Relaxed crystal structures

La2GdO3 (P-3m1), relaxed in r2SCAN+rVV10:
{"group": "P-3m1", "cell": {"a": 3.54, "c": 8.859}, "sites": [["La", "2d", "1/3", "2/3", 0.3304], ["Gd", "1a", 0, 0, 0], ["O", "1b", 0, 0, 0.5], ["O", "2d", "1/3", "2/3", 0.8605]]}

Ca2Fe7O11 (C2/m), relaxed in r2SCAN+rVV10:
{"group": "C2/m", "cell": {"a": 10.07, "b": 2.965, "c": 14.139, "beta": 100.68}, "sites": [["Ca", "4i", 0.4187, 0, 0.7775], ["Fe", "2a", 0, 0, 0], ["Fe", "4i", 0.1233, 0, 0.4505], ["Fe", "4i", 0.2941, 0, 0.1015], ["Fe", "4i", 0.366, 0, 0.3502], ["O", "2d", 0, 0.5, 0.5], ["O", "4i", -0.0008, 0, 0.6702], ["O", "4i", 0.0613, 0, 0.879], ["O", "4i", 0.241, 0, 0.5857], ["O", "4i", 0.2558, 0, 0.2278], ["O", "4i", 0.3458, 0, 0.9523]]}

TiV2O4 (C2/m), relaxed in r2SCAN+rVV10:
{"group": "C2/m", "cell": {"a": 9.542, "b": 3.003, "c": 5.093, "beta": 102.4}, "sites": [["Ti", "2d", 0, 0.5, 0.5], ["V", "4i", 0.2638, 0, 0.7621], ["O", "4i", 0.1206, 0, 0.3835], ["O", "4i", 0.3659, 0, 0.1516]]}

Na4CoO3 (Cc), relaxed in r2SCAN+rVV10:
{"group": "Cc", "cell": {"a": 10.835, "b": 5.687, "c": 8.085, "beta": 114.08}, "sites": [["Na", "4a", 0, 0.1596, 0], ["Na", "4a", 0.1038, 0.2912, 0.7225], ["Na", "4a", 0.1803, 0.1673, 0.4049], ["Na", "4a", 0.4043, 0.1594, 0.8212], ["Co", "4a", 0.2771, 0.349, 0.1218], ["O", "4a", 0.1079, 0.494, 0.9808], ["O", "4a", 0.2241, 0.0516, 0.1617], ["O", "4a", 0.4384, 0.4923, 0.2095]]}

CuMnO2 (C2/m), relaxed in r2SCAN+rVV10:
{"group": "C2/m", "cell": {"a": 5.536, "b": 2.863, "c": 5.864, "beta": 103.69}, "sites": [["Cu", "2a", 0, 0, 0], ["Mn", "2d", 0, 0.5, 0.5], ["O", "4i", 0.0937, 0, 0.3195]]}
